Relaxed structures: amorphous Ge23Sb22In6Se49

A learned potential made each cell by melting and quenching, and DFT then relaxed it at 0 K.

A cell of the glass, with its volume free (23 Ge, 6 In, 22 Sb and 49 Se atoms), relaxed in r2SCAN+rVV10:
100
Lattice="14.1852 0 0 0 14.1852 0 0 0 14.1852" pbc="T T T"
Ge 6.549 3.082 0.035
Sb 2.026 6.363 0.292
Ge 9.497 8.632 0.612
Se 11.011 10.77 0.578
Sb 12.39 3.248 0.79
Ge 1.16 12.801 0.831
Se 7.374 6.343 0.89
Sb 5.465 8.235 0.995
Sb 12.248 13.682 1.087
Se 4.57 3.725 1.163
Sb 8.646 0.457 1.251
Se 8.452 3.093 1.501
Sb 13.796 5.592 1.825
Se 13.84 1.425 2.1
Se 3.487 7.181 2.347
Se 0.202 9.171 2.409
Ge 12.354 10.404 2.521
Se 7.51 11.66 2.694
Ge 8.595 9.564 2.753
Ge 7.867 6.084 3.248
Se 6.068 0.499 3.305
Se 10.252 5.782 3.295
Ge 5.146 2.769 3.353
Se 10.118 0.194 3.502
Ge 10.354 2.704 3.778
Se 13.242 12.207 3.825
Se 2.971 12.649 3.76
Sb 4.511 10.533 3.95
Se 10.741 9.505 4.021
Se 7.275 8.17 4.221
Sb 0.738 4.697 4.282
Se 3.111 2.223 4.569
Ge 6.737 4.299 4.57
In 8.046 13.081 4.887
Ge 4.283 0.105 4.996
Sb 12.956 2.826 5.183
Sb 13.608 7.062 5.259
Ge 10.738 7.098 5.368
Se 2.68 9.308 5.473
Ge 8.605 3.016 5.641
Sb 0.486 0.534 5.912
Se 5.949 11.199 6.014
Ge 1.488 11.539 5.978
In 11.948 11.627 6.011
Ge 5.666 5.425 6.533
Se 7.622 0.949 6.641
Se 9.42 11.29 6.64
Se 3.355 5.333 6.915
Se 12.568 13.936 7.328
Se 6.364 7.627 7.354
Ge 4.872 13.543 7.444
Ge 12.526 4.227 7.533
Se 10.526 5.545 7.468
Se 13.748 10.226 7.48
Se 0.015 6.013 7.606
In 4.291 9.736 7.657
Ge 9.095 3.597 8.041
Se 2.928 12.084 8.117
Ge 9.656 0.976 8.186
Se 3.904 1.539 8.419
Sb 1.404 1.948 8.357
Se 6.64 4.282 8.501
Ge 9.456 12.681 8.643
Ge 3.513 5.959 9.276
Se 2.756 8.255 9.348
In 13.506 12.242 9.294
In 0.045 8.148 9.479
Se 12.352 3.148 9.631
Sb 6.15 6.609 9.77
Se 11.575 7.747 9.844
Se 6.113 9.985 9.799
Sb 7.178 12.744 10.097
Se 11.046 11.897 10.242
Se 0.656 0.256 10.375
Ge 1.733 4.398 10.387
Se 8.634 0.984 10.537
Sb 6.266 2.108 10.977
In 12.241 5.382 10.998
Se 0.434 10.454 11.05
Sb 3.061 13.829 11.259
Se 0.467 6.318 11.563
Ge 4.781 10.003 11.773
Ge 2.598 11.192 11.779
Sb 11.466 9.302 12
Se 3.275 3.521 12.107
Se 7.075 4.267 12.229
Sb 8.61 9.05 12.268
Se 4.613 7.767 12.72
Sb 8.212 11.857 12.66
Se 13.703 2.721 12.765
Se 10.684 5.187 13.057
Se 6.306 0.877 13.344
Se 13.641 12.849 13.262
Se 5.742 11.445 13.449
Se 10.586 0.734 13.708
Se 2.792 0.187 13.863
Sb 0.445 8.807 14.044
Sb 1.737 2.689 14.09
Sb 11.769 7.302 14.105
Se 2.49 10.765 14.183

A cell of the glass, with its volume free (23 Ge, 6 In, 22 Sb and 49 Se atoms), relaxed in r2SCAN+rVV10:
100
Lattice="14.1042 0 0 0 14.1042 0 0 0 14.1042" pbc="T T T"
In 12.823 0.589 0.089
Ge 7.718 5.471 0.094
Sb 13.612 9.234 0.231
Ge 7.899 0.708 0.34
Se 1.295 1.044 0.398
Ge 11.234 4.772 0.609
Ge 1.74 12.657 0.729
Ge 3.993 4.374 1.011
Se 4.485 6.91 0.982
Se 10.176 0.139 1.072
Se 7.655 9.175 1.105
Se 9.01 3.835 1.329
Se 0.696 5.782 1.284
Se 1.903 9.581 1.256
In 10.116 11.621 1.327
Ge 5.343 11.002 1.608
Ge 13.177 7.411 2.119
Sb 6.86 6.922 2.172
Se 12.439 10.583 2.281
Se 3.657 12.826 2.296
Se 12.2 3.213 2.448
Se 10.966 6.563 2.557
Se 7.085 0.734 2.73
Sb 4.438 1.421 2.72
Se 13.105 0.187 2.883
Ge 2.856 7.811 2.858
Ge 0.198 4.243 2.961
Sb 0.366 12.154 3.016
Se 5.423 3.984 3.138
Ge 6.828 12.378 3.232
Se 4.874 9.314 3.638
Se 1.792 2.705 3.664
Se 9.084 11.686 3.766
Ge 3.274 4.729 4.329
Ge 13.45 7.802 4.558
Sb 10.676 0.146 4.662
In 11.36 4.513 4.732
Sb 8.819 8.385 4.754
Se 8.714 3.9 5.013
Se 14.017 5.464 5.086
Sb 3.57 11.102 5.093
Se 1.073 9.256 5.386
Se 5.861 12.423 5.512
Sb 4.8 0.968 5.731
Se 12.288 12.507 5.739
Ge 11.294 8.239 5.908
Se 5.626 6.412 5.978
Se 11.932 2.191 6.127
Se 2.44 13.983 6.052
Se 3.365 3.407 6.486
Sb 8.304 6.121 6.501
Se 8.702 0.121 6.556
Se 11.165 6.104 7.017
Sb 8.107 10.077 7.006
Sb 2.375 7.667 7.082
Sb 9.516 2.463 7.237
Ge 5.024 4.734 7.544
Ge 10.58 9.621 7.924
Ge 11.661 11.881 7.943
Sb 3.883 10.044 8.005
Se 6.755 3.469 8.507
Sb 2.816 13.006 8.496
Sb 6.411 8.416 8.724
Se 4.835 0.383 8.843
Se 0.483 7.98 8.858
Se 13.855 11.58 8.875
Se 13.651 4.551 9.211
Se 3.808 5.634 9.405
Se 11.068 13.774 9.381
Ge 7.827 5.56 9.451
Se 0.749 0.942 9.929
Se 11.037 8.732 10.033
In 11.637 6.154 10.088
Se 9.779 4.306 10.166
Se 7.84 11.608 10.178
Sb 1.893 9.596 10.403
Ge 13.259 13.34 10.359
Se 7.955 0.982 10.755
Ge 0.914 6.072 10.792
Sb 3.641 2.725 11.077
Sb 5.6 6.354 11.238
Ge 6.976 9.517 11.155
In 5.826 13.545 11.228
In 13.757 2.97 11.308
Se 3.927 11.684 11.275
Sb 9.362 12.987 11.825
Sb 2.984 7.711 12.168
Se 13.086 6.532 12.274
Se 1.825 3.914 12.487
Ge 2.082 13.677 12.478
Se 11.654 2.345 12.629
Se 13.174 12.512 12.595
Ge 8.322 2.602 12.662
Se 9.365 6.653 12.838
Sb 4.836 9.846 12.837
Se 4.277 0.88 12.925
Sb 5.785 3.956 12.909
Ge 8.58 8.871 12.982
Se 10.441 10.381 13.103
Se 7.271 12.599 13.618

A cell of the glass, with its volume free (23 Ge, 6 In, 22 Sb and 49 Se atoms), relaxed in r2SCAN+rVV10:
100
Lattice="14.1946 0 0 0 14.1946 0 0 0 14.1946" pbc="T T T"
Se 5.284 8.015 0.014
Se 3.039 4.7 0.249
Ge 1.956 7.08 0.172
Se 6.858 13.493 0.382
Ge 7.77 1.546 0.467
Sb 8.72 8.402 0.455
Se 0.99 9.859 0.74
Se 11.314 8.677 0.936
Sb 10.333 2.048 1.223
Sb 13.566 2.687 1.333
Sb 7.944 5.734 1.362
Sb 12.639 5.359 1.574
Se 11.327 12.348 1.642
Se 4.512 11.158 1.706
Se 6.238 2.64 1.981
Se 0.904 13.781 2.025
In 13.829 11.556 2.145
Ge 5.491 13.253 2.312
Se 8.124 9.743 2.674
Sb 3.592 0.806 3.199
Se 9.999 3.683 3.226
Se 1.217 3.281 3.578
Sb 0.713 5.803 3.636
In 10.621 10.389 3.589
Ge 9.847 13.971 3.683
Se 4.802 8.022 3.949
Ge 4.379 10.332 3.907
Se 7.116 12.925 4.021
Se 10.484 7.568 4.15
Se 12.257 0.597 4.226
Sb 7.406 3.347 4.218
Ge 7.858 7.703 4.196
Se 13.159 10.548 4.432
Se 2.211 10.865 4.743
Sb 3.404 4.471 4.765
Ge 2.886 13.146 5.147
Se 4.738 2.132 5.213
Se 8.663 1.341 5.527
Ge 5.955 11.428 5.458
Se 9.919 12.189 5.479
Sb 11.067 2.488 5.684
Ge 13.449 5.704 5.891
In 12.527 12.701 5.935
Se 14.083 7.992 6.138
Ge 11.048 6.461 6.176
Sb 7.571 9.541 6.439
Se 0.981 13.983 6.363
Ge 5.148 8.107 6.464
Se 5.838 5.769 6.589
Se 9.406 4.825 6.733
Ge 2.511 8.342 6.81
Se 4.63 12.884 6.859
Ge 2.337 4.483 7.27
Se 14.131 3.956 7.388
Se 11.385 0.991 7.927
Se 10.749 8.15 7.887
Ge 7.72 6.111 8.104
In 1.138 12.261 8.349
Sb 6.686 1.68 8.396
In 13.486 9.099 8.436
Se 12.735 11.674 8.44
Se 2.411 6.495 8.515
Se 3.464 2.914 8.79
Se 1.989 9.827 8.81
Ge 9.251 0.968 8.968
Se 8.801 12.753 8.986
Sb 6.936 10.175 9.299
Se 7.213 4.027 9.566
Ge 11.083 6.349 9.689
Sb 4.65 4.842 10.058
Sb 4.339 12.282 10.111
Se 5.543 8.152 10.224
Se 13.388 7.242 10.286
Se 2.105 13.615 10.34
Sb 9.623 9.967 10.38
Sb 13.705 1.599 10.795
Sb 5.858 0.508 11.042
Ge 8.028 13.122 11.239
Ge 9.653 1.774 11.283
Se 11.619 3.121 11.416
Se 1.017 3.57 11.515
Se 9.873 7.643 11.611
Se 2.283 7.741 11.941
Se 7.72 10.906 12.072
Ge 4.338 8.855 12.187
Se 12.559 10.93 12.279
Se 9.934 13.873 12.477
Ge 7.804 2.91 12.553
In 12.447 8.281 12.616
Se 4.195 11.251 12.582
Sb 1.165 11.14 12.697
Sb 5.068 3.661 12.793
Sb 6.635 6.051 13.028
Se 13.306 0.385 13.056
Se 2.934 1.07 13.588
Se 13.848 6.188 13.59
Ge 1.435 3.015 13.806
Sb 9.843 4.415 13.795
Ge 1.189 13.639 13.843
Ge 10.622 10.915 13.949

A cell of the glass, with its volume free (23 Ge, 6 In, 22 Sb and 49 Se atoms), relaxed in r2SCAN+rVV10:
100
Lattice="14.1868 0 0 0 14.1868 0 0 0 14.1868" pbc="T T T"
In 9.61 13.845 0.129
Sb 0.463 0.039 0.351
Sb 8.154 3.676 0.593
Sb 3.513 6.06 0.68
Ge 12.406 1.363 1.109
Se 13.721 3.397 1.241
Ge 5.296 8.005 1.262
Se 11.402 12.339 1.451
Ge 4.353 11.59 1.599
Se 6.686 11.869 1.592
Se 5.912 4.19 1.94
Se 0.064 6.823 1.886
Sb 4.874 1.659 2.221
Sb 9.117 10.064 2.258
Se 8.745 0.396 2.522
Se 3.766 9.468 2.463
Sb 7.496 7.524 2.71
Se 3.03 13.251 2.721
Se 10.965 5.758 2.848
Ge 9.57 3.726 2.921
Ge 10.76 1.545 2.962
Ge 13.309 4.968 2.991
Se 2.95 3.193 3.082
Se 11.514 9.356 3.404
Sb 1.004 1.565 3.591
In 0.612 7.995 4.138
Se 1.035 10.556 4.278
Se 2.918 6.672 4.437
Sb 7.716 11.285 4.519
Se 5.763 0.95 4.648
Ge 6.338 8.941 4.722
Ge 0.082 3.717 4.947
Ge 11.009 7.409 4.873
Ge 3.874 13.745 4.92
Se 8.351 3.631 4.978
Sb 6.526 5.453 4.957
Se 13.029 13.352 5.122
Ge 11.414 0.886 5.205
In 11.807 11.087 5.495
Ge 4.017 8.379 5.729
Se 13.125 6.873 5.842
Se 1.911 0.479 5.889
Se 12.287 2.988 6.162
Ge 2.497 10.39 6.196
Se 4.478 11.857 6.179
Se 9.523 0.353 6.462
Se 7.437 7.613 6.472
Se 9.358 10.703 6.548
Sb 1.637 5.119 6.751
Sb 3.69 3.065 7.077
Ge 9.766 8.19 7.08
Se 13.053 9.943 7.476
Sb 5.604 5.094 7.803
Se 9.759 4.883 7.858
Se 4.216 7.36 7.854
Ge 13.765 1.605 7.996
Sb 0.732 11.609 7.952
Se 6.783 1.709 8.289
In 9.385 2.319 8.254
Se 0.301 3.896 8.922
Sb 7.068 12.587 9.014
Ge 11.331 13.167 9.13
Se 11.728 1.501 9.49
Ge 2.446 2.838 9.506
Se 0.225 7.599 9.555
Se 10.72 9.647 9.796
Se 6.86 10.161 9.993
Se 1.594 0.642 10.077
Ge 9.367 5.254 10.145
Se 7.838 7.027 10.133
Ge 6.305 3.176 10.195
Se 3.388 10.325 10.408
Sb 0.763 10.337 10.564
Se 5.066 13.399 10.58
Sb 9.109 13.729 10.65
Se 4.172 6.762 10.846
In 12.167 7.828 10.959
Se 8.605 3.2 11.098
Se 11.508 5.265 11.182
Sb 13.026 12.694 11.332
In 1.524 6.585 11.509
Sb 8.817 9.084 11.482
Ge 5.674 1.273 11.773
Ge 3.113 3.592 11.836
Sb 13.849 1.166 11.9
Ge 3.962 8.831 12.151
Se 9.317 11.938 12.509
Sb 5.146 5.137 12.637
Se 1.062 4.404 12.748
Sb 6.188 12.142 12.906
Se 3.61 1.614 13.042
Se 10.922 1.768 13.434
Se 6.005 8.985 13.358
Se 11.789 8.222 13.478
Se 2.175 8.173 13.624
Se 3.575 12.037 13.623
Se 6.824 0.423 13.715
Ge 11.249 5.81 13.809
Se 8.703 6.092 14.054
Sb 13.34 11.699 14.07

A cell of the glass, with its volume free (23 Ge, 6 In, 22 Sb and 49 Se atoms), relaxed in r2SCAN+rVV10:
100
Lattice="14.1477 0 0 0 14.1477 0 0 0 14.1477" pbc="T T T"
Ge 9.349 3.58 0.087
Ge 3.219 4.713 0.207
Se 7.733 11.73 0.212
Sb 1.154 12.725 0.252
Se 0.407 8.897 0.632
Se 3.606 7.03 0.845
Ge 6.292 9.911 0.891
Se 7.833 1.815 1.022
In 8.724 5.973 1.313
Ge 1.192 6.766 1.39
Se 10.936 7.999 1.494
Se 11.522 11.686 1.52
Se 6.297 4.831 1.593
Se 4.235 10.92 1.744
Sb 9.691 13.621 1.75
Se 2.673 3.449 2.13
Ge 9.529 10.239 2.328
Se 3.367 0.094 2.755
Se 7.062 8.635 2.8
Ge 5.486 12.897 2.814
Se 13.392 0.608 2.865
Sb 12.713 9.316 3.023
In 5.218 6.73 3.137
Ge 4.49 2.212 3.235
Ge 7.089 3.037 3.159
Sb 11.079 1.694 3.284
Sb 11.95 4.665 3.651
Se 9.484 5.371 3.822
Ge 1.15 5.76 3.808
Sb 1.059 11.245 3.806
Se 8.616 12.561 3.899
Ge 13.142 12.896 4.395
Se 13.319 7.209 4.543
Se 3.038 7.227 4.641
Se 10.516 9.572 4.609
Se 4.949 11.614 4.923
Se 6.278 5.205 5.188
Se 3.366 2.715 5.417
Sb 10.682 12.129 5.524
Sb 2.495 13.084 5.534
Se 6.863 0.863 5.741
Se 10.571 0.947 5.703
Se 12.218 4.323 6.224
Ge 7.666 6.993 6.221
Sb 0.977 9.586 6.26
Se 14.096 14.14 6.285
In 4.042 5.483 6.565
Ge 6.003 12.912 6.627
Ge 10.985 6.503 6.716
Ge 4.989 1.817 6.92
Se 12.917 10.643 7.339
In 10.115 2.89 7.45
Se 2.536 11.248 7.528
Se 1.747 5.119 7.745
Se 5.523 7.612 7.67
Se 7.107 11.188 7.719
Se 8.923 5.352 7.759
Se 4.432 13.994 8.115
Ge 14.07 12.804 8.44
Se 5.296 3.588 8.531
Ge 9.309 12.073 8.563
Se 8.464 1.404 8.927
Se 12.369 6.695 8.87
Se 9.691 9.533 9.017
Sb 1.357 1.285 9.14
Sb 2.708 8.279 9.169
Se 11.912 13.793 9.218
In 12.33 9.278 9.547
Sb 2.88 3.798 9.683
Se 11.498 3.424 9.817
Sb 6.365 6.611 9.911
Sb 4.329 10.52 10.303
Ge 10.425 5.72 10.489
Ge 0.028 5.982 10.748
Ge 9.681 2.085 10.836
Se 0.607 8.475 10.809
Se 6.597 9.22 10.818
Se 8.728 12.474 11.046
Sb 2.766 13.804 11.038
Sb 3.815 6.455 11.082
Ge 12.851 14.094 11.384
Sb 14.124 2.339 11.459
Ge 9.26 10.032 11.525
Sb 0.503 12.096 11.641
Se 6.25 0.683 11.899
Se 8.51 3.853 11.958
Se 11.829 10.391 11.955
Ge 6.313 12.379 12.245
Se 12.229 5.928 12.418
Se 3.37 9.936 12.63
Sb 10.524 0.327 12.709
Se 4.622 3.83 12.689
Sb 5.906 8.014 13.135
Se 8.494 7.376 13.252
Sb 1.986 1.145 13.363
In 12.323 8.329 13.444
Se 0.94 5.121 13.729
Ge 3.764 12.122 13.733
Sb 4.977 1.451 13.968
Se 11.469 2.454 14.061

A cell of the glass, with its volume free (23 Ge, 6 In, 22 Sb and 49 Se atoms), relaxed in r2SCAN+rVV10:
100
Lattice="14.1954 0 0 0 14.1954 0 0 0 14.1954" pbc="T T T"
Sb 6.467 3.354 0.159
Ge 2.065 7.797 0.167
Sb 9.242 2.432 0.449
Se 4.188 6.211 0.507
Ge 0.04 1.632 0.634
Se 0.907 13.646 0.605
Sb 13.716 10.039 0.661
Se 3.175 9.944 1.012
Sb 11.707 12.103 1.023
Se 5.029 1.482 1.15
Se 8.926 14.148 1.16
Ge 5.671 8.062 1.414
Sb 1.992 3.194 1.561
Ge 0.292 5.245 1.749
Sb 11.757 8.163 1.717
Sb 9.753 10.184 1.943
Se 12.254 1.636 1.953
Se 7.731 6.606 2.376
Sb 5.808 11.69 2.384
Se 1.262 7.292 2.451
Ge 6.483 4.558 2.561
Se 3.817 13.248 2.983
Sb 0.401 10.649 3.309
In 5.821 1.208 3.633
Sb 4.034 5.038 3.647
Se 13.142 4.962 3.784
Se 4.565 7.544 3.751
Sb 12.54 12.543 3.788
Se 1.416 2.2 3.884
Se 7.82 3.027 3.876
Ge 10.479 5.151 3.896
Ge 13.246 2.491 3.979
Se 7.417 13.266 3.955
Sb 12.766 8.672 4.426
Se 7.024 9.724 4.687
Ge 6.911 7.22 4.78
In 2.487 11.931 4.874
Se 11.143 10.65 4.981
Se 10.258 0.299 5.136
Se 10.134 7.218 5.265
Se 4.401 1.986 5.773
Se 2.975 9.536 5.873
Se 1.221 13.898 6.005
Se 10.84 3.875 6.086
Ge 12.136 1.75 6.158
Sb 5.22 4.517 6.238
Ge 5.254 9.913 6.296
Ge 6.915 13.249 6.383
Se 1.312 6.421 6.635
In 8.406 3.071 6.781
Se 4.84 12.198 6.858
Ge 14.086 4.323 7.185
Ge 10.084 13.44 7.221
Se 8.48 11.75 7.368
Se 12.935 8.905 7.718
Sb 6.245 1.292 7.81
Ge 3.032 5.179 7.75
In 10.902 6.929 7.814
Se 6.159 8.595 7.997
Se 8.399 5.518 8.153
Se 12.07 12.412 8.24
Se 1.816 3.316 8.455
Sb 1.148 13.259 8.519
Se 9.915 1.1 8.702
Se 12.677 5.436 9.106
Ge 0.23 7.41 9.072
Se 13.951 1.225 9.19
Se 2.058 10.054 9.2
Se 3.333 0.213 9.405
Se 9.646 8.593 9.699
In 4.231 8.715 9.687
Ge 11.928 0.136 9.757
Se 3.401 6.218 9.94
In 11.816 10.126 9.858
Ge 4.612 12.386 10.042
Se 6.844 13.644 10.106
Se 6.267 3.26 10.246
Ge 8.26 4.582 10.311
Se 10.231 3.439 10.981
Ge 1.18 10.277 11.423
Se 13.432 8.821 11.582
Se 0.088 12.363 11.551
Ge 6.628 1.198 11.833
Sb 0.534 4.338 11.848
Se 7.807 6.217 11.998
Sb 10.123 7.414 12.031
Se 10.479 11.585 11.975
Ge 9.157 1.574 12.122
Se 5.087 9.079 12.117
Sb 7.838 11.09 12.069
Sb 4.768 5.093 12.225
Ge 1.713 14.134 12.434
Sb 11.291 14.067 12.375
Se 2.867 3.317 12.533
Se 13.546 2.101 12.558
Se 3.924 12.67 12.643
Ge 3.264 10.394 12.893
Se 13.553 5.723 13.789
Sb 8.441 8.981 13.881
Sb 6.824 13.196 14.044
